Relaxed crystal structures

CuCF6 (I4/mcm), relaxed in r2SCAN+rVV10:
{"group": "I4/mcm", "cell": {"a": 5.353, "c": 14.308}, "sites": [["Cu", "4d", 0, 0.5, 0], ["C", "4b", 0, 0.5, 0.25], ["F", "8h", 0.2493, 0.7493, 0], ["F", "16l", 0.1385, 0.6385, 0.3064]]}

CuCF6 (P21), relaxed in r2SCAN+rVV10:
{"group": "P2_1", "cell": {"a": 5.08, "b": 3.917, "c": 10.565, "beta": 94.15}, "sites": [["Cu", "2a", 0.7499, 0, -0.0003], ["F", "2a", -0.0555, 0.3677, 0.0768], ["F", "2a", 0.4477, 0.1347, 0.0781], ["C", "2a", 0.2261, 0.7545, 0.3474], ["F", "2a", 0.3711, 0.5698, 0.2734], ["F", "2a", 1.055, 0.9388, 0.276], ["F", "2a", 0.3833, 0.9569, 0.4188], ["F", "2a", 0.096, 0.5512, 0.4209]]}

CuCF6 (C2/m), relaxed in r2SCAN+rVV10:
{"group": "C2/m", "cell": {"a": 15.89, "b": 5.651, "c": 4.621, "beta": 94.4}, "sites": [["Cu", "4g", 0, 0.2483, 0], ["C", "4i", 0.3097, 0, 0.3179], ["F", "4i", 0.0509, 0, 0.2204], ["F", "4i", 0.2426, 0, 0.1307], ["F", "4i", 0.285, 0, 0.5841], ["F", "4i", 0.452, 0, 0.777], ["F", "8j", 0.1443, 0.3081, 0.7222]]}

CuCF6 (P21), relaxed in r2SCAN+rVV10:
{"group": "P2_1", "cell": {"a": 5.229, "b": 4.529, "c": 41.135, "beta": 88.93}, "sites": [["Cu", "2a", 0.7499, 0.0091, 0], ["F", "2a", 0.9494, 0.3203, 0.017], ["F", "2a", 0.4494, 0.198, 0.017], ["Cu", "2a", 0.4171, 0.0077, 0.0694], ["Cu", "2a", 0.917, 0.5102, 0.0693], ["F", "2a", 0.6159, 0.3205, 0.086], ["F", "2a", 0.1156, 0.1975, 0.086], ["F", "2a", 0.7178, 0.8206, 0.0523], ["F", "2a", 0.2179, 0.6975, 0.0523], ["Cu", "2a", 0.0761, 0.0196, 0.138], ["Cu", "2a", 0.578, 0.5, 0.138], ["F", "2a", 0.2803, 0.3219, 0.1548], ["F", "2a", 0.7808, 0.1988, 0.1555], ["F", "2a", 0.3773, 0.8186, 0.1222], ["F", "2a", 0.8775, 0.7005, 0.1222], ["C", "2a", 0.2503, 0.6938, 0.2155], ["F", "2a", 0.463, 0.7541, 0.1987], ["F", "2a", 0.0491, 0.7819, 0.1989], ["F", "2a", 0.2552, 0.8357, 0.2436], ["F", "2a", 0.2345, 0.4074, 0.221], ["C", "2a", 0.7231, 0.3017, 0.2687], ["F", "2a", 0.7404, 0.1777, 0.2396], ["F", "2a", 0.7868, 0.5849, 0.2662], ["F", "2a", 0.8795, 0.1681, 0.2888], ["F", "2a", 0.4847, 0.2818, 0.2799], ["C", "2a", 0.3874, 0.6312, 0.3459], ["F", "2a", 0.6021, 0.4795, 0.3417], ["F", "2a", 0.3897, 0.8619, 0.3262], ["F", "2a", 0.3704, 0.7225, 0.3765], ["F", "2a", 0.189, 0.4617, 0.3394], ["C", "2a", 0.8745, 0.051, 0.3968], ["F", "2a", 0.876, -0.006, 0.3652], ["F", "2a", 0.6675, 0.2043, 0.4048], ["F", "2a", 1.081, 0.2046, 0.404], ["F", "2a", 0.8735, -0.201, 0.4131], ["C", "2a", 0.2389, 0.6322, 0.4725], ["F", "2a", 0.4071, 0.526, 0.4511], ["F", "2a", 0.2148, 0.9205, 0.468], ["F", "2a", 0.6818, 1.08, 0.4977], ["F", "2a", 0.0143, 0.5032, 0.4685]]}

CuCF6 (P21), relaxed in r2SCAN+rVV10:
{"group": "P2_1", "cell": {"a": 5.174, "b": 4.242, "c": 9.041, "beta": 100.91}, "sites": [["Cu", "2a", 0.7519, 0, 0.0001], ["F", "2a", 0.9185, 0.3297, -0.0841], ["F", "2a", 0.4191, 0.1676, -0.0791], ["F", "2a", 0.5283, -0.2542, 0.6985], ["C", "2a", 0.7064, 0.3415, 0.3732], ["F", "2a", 0.711, 0.651, 0.3834], ["F", "2a", 0.8894, 0.2448, 0.2983], ["F", "2a", 0.7547, 0.2196, 0.5105]]}

NiCF6 (P21), no spin, relaxed in r2SCAN+rVV10:
{"group": "P2_1", "cell": {"a": 5.075, "b": 4.888, "c": 6.88, "beta": 88.03}, "sites": [["Ni", "2a", 0.75, 0, -0.0042], ["F", "2a", 0.9335, 0.3191, 0.0279], ["F", "2a", 0.4357, 0.1826, 0.0319], ["F", "2a", 0.7449, 0.0522, 0.7309], ["C", "2a", 0.7669, -0.0554, 0.2942], ["F", "2a", 0.7543, 0.6823, 0.3221], ["F", "2a", 0.9907, 0.0485, 0.3437], ["F", "2a", 0.5663, 0.075, 0.371]]}

CuCF6 (P21), relaxed in r2SCAN+rVV10:
{"group": "P2_1", "cell": {"a": 4.489, "b": 4.464, "c": 49.996, "beta": 93.05}, "sites": [["Cu", "2a", 0.2824, -0.0165, 0.0167], ["F", "2a", 0.5691, 0.2879, 0.0141], ["F", "2a", -0.0038, 0.6784, 0.0195], ["Cu", "2a", 0.8471, 0.4844, 0.0504], ["F", "2a", 0.1339, 0.1791, 0.0477], ["F", "2a", 0.5587, 0.7876, 0.0526], ["Cu", "2a", 0.4089, -0.0133, 0.0833], ["F", "2a", 0.6969, 0.2884, 0.081], ["F", "2a", 0.1263, 0.6814, 0.0869], ["Cu", "2a", 0.9781, 0.4959, 0.1187], ["F", "2a", 0.2591, 0.1881, 0.1149], ["F", "2a", 0.682, 0.7876, 0.1179], ["Cu", "2a", 0.5128, 0, 0.1473], ["F", "2a", 0.8002, 0.2919, 0.1482], ["F", "2a", 0.2373, 0.7194, 0.1532], ["C", "2a", 0.5884, 0.0182, 0.209], ["F", "2a", 0.7598, 0.8411, 0.1952], ["F", "2a", 0.4175, 0.1832, 0.192], ["F", "2a", 0.7564, 0.1985, 0.2243], ["F", "2a", 0.4159, 0.8554, 0.2239], ["C", "2a", 0.1164, 0.5272, 0.2735], ["F", "2a", 0.2782, 0.3554, 0.2583], ["F", "2a", 0.937, 0.6987, 0.2582], ["F", "2a", 0.2957, 0.699, 0.2888], ["F", "2a", 0.9543, 0.356, 0.2888], ["C", "2a", 0.6543, 0.0275, 0.3382], ["F", "2a", 0.8159, 0.856, 0.323], ["F", "2a", 0.4746, 0.1991, 0.323], ["F", "2a", 0.8339, 0.1991, 0.3535], ["F", "2a", 0.4927, 0.856, 0.3535], ["C", "2a", 0.1926, 0.5276, 0.4029], ["F", "2a", 0.3541, 0.356, 0.3877], ["F", "2a", 0.0129, 0.6991, 0.3877], ["F", "2a", 0.3722, 0.6991, 0.4182], ["F", "2a", 0.031, 0.356, 0.4182], ["C", "2a", 0.7309, 0.0276, 0.4676], ["F", "2a", 0.8924, 0.856, 0.4524], ["F", "2a", 0.5512, 0.1991, 0.4524], ["F", "2a", 0.9105, 0.1991, 0.4829], ["F", "2a", 0.5693, 0.856, 0.4829]]}

CuCF6 (P21), relaxed in r2SCAN+rVV10:
{"group": "P2_1", "cell": {"a": 5.295, "b": 4.459, "c": 39.96, "beta": 89.71}, "sites": [["Cu", "2a", 0.7499, 0.0105, 0], ["F", "2a", 0.9564, 0.3169, 0.018], ["F", "2a", 0.4564, 0.2041, 0.018], ["Cu", "2a", 0.429, 0.0091, 0.0718], ["Cu", "2a", 0.9289, 0.5115, 0.0717], ["F", "2a", 0.6345, 0.3177, 0.0893], ["F", "2a", 0.134, 0.203, 0.0892], ["F", "2a", 0.723, 0.8176, 0.0537], ["F", "2a", 0.223, 0.7034, 0.0537], ["Cu", "2a", 0.1007, 0.0211, 0.1427], ["Cu", "2a", 0.603, 0.5014, 0.1427], ["F", "2a", 0.3105, 0.321, 0.1601], ["F", "2a", 0.8112, 0.203, 0.1611], ["F", "2a", 0.3966, 0.8174, 0.126], ["F", "2a", 0.8966, 0.7048, 0.126], ["C", "2a", 0.2634, 0.6792, 0.2228], ["F", "2a", 0.4712, 0.7625, 0.2066], ["F", "2a", 0.0621, 0.7626, 0.2054], ["F", "2a", 0.2575, 0.8127, 0.2525], ["F", "2a", 0.2618, 0.3867, 0.2271], ["C", "2a", 0.7591, 0.1738, 0.2738], ["F", "2a", 0.9623, 0.2759, 0.2891], ["F", "2a", 0.5542, 0.2781, 0.2889], ["F", "2a", 0.7619, 0.2632, 0.2422], ["F", "2a", 0.7577, 0.8768, 0.2748], ["C", "2a", 0.2559, 0.6753, 0.3497], ["F", "2a", 0.4604, 0.7765, 0.3342], ["F", "2a", 0.0521, 0.7757, 0.3343], ["F", "2a", 0.2547, 0.7704, 0.3811], ["F", "2a", 0.2563, 0.3785, 0.3492], ["C", "2a", 0.7541, 0.1753, 0.3994], ["F", "2a", 0.9577, 0.2757, 0.4148], ["F", "2a", 0.5493, 0.2759, 0.4148], ["F", "2a", 0.7554, 0.271, 0.368], ["F", "2a", 0.754, 0.8784, 0.3997], ["C", "2a", 0.2509, 0.6752, 0.4751], ["F", "2a", 0.4557, 0.7758, 0.4597], ["F", "2a", 0.0473, 0.7757, 0.4597], ["F", "2a", 0.2497, 0.7709, 0.5065], ["F", "2a", 0.251, 0.3784, 0.4747]]}

CuCF6 (P21), relaxed in r2SCAN+rVV10:
{"group": "P2_1", "cell": {"a": 5.272, "b": 4.423, "c": 24.517, "beta": 93.87}, "sites": [["Cu", "2a", 0.0359, 0, 0.3829], ["Cu", "2a", 0.2501, 0.4894, 0.5002], ["Cu", "2a", 0.4664, 0.981, 0.6172], ["C", "2a", -0.1726, 0.659, 0.2511], ["C", "2a", 0.2371, 0.3468, 0.9584], ["C", "2a", 0.697, 0.6532, 0.8335], ["F", "2a", -0.1736, 0.3639, 0.2445], ["F", "2a", 0.0387, 0.1765, 0.471], ["F", "2a", -0.1839, 0.7916, 0.2025], ["F", "2a", 0.0242, 0.2459, 0.9331], ["F", "2a", 0.3718, 0.2441, 0.7223], ["F", "2a", 0.1804, 0.8052, 0.6458], ["F", "2a", 0.2531, 0.2489, 0.0096], ["F", "2a", 0.2536, 0.3014, 0.5896], ["F", "2a", 0.0396, 0.744, 0.2793], ["F", "2a", 0.2367, 0.646, 0.9581], ["F", "2a", 0.2464, 0.6793, 0.4104], ["F", "2a", 0.4994, 0.7568, 0.8584], ["F", "2a", 0.0904, 0.2554, 0.1412], ["F", "2a", 0.3183, 0.1774, 0.3524], ["F", "2a", 0.4344, 0.2464, 0.9332], ["F", "2a", 0.4618, 0.8028, 0.5291], ["F", "2a", 0.3176, 0.2458, 0.2179], ["F", "2a", 0.6966, 0.3537, 0.8348]]}
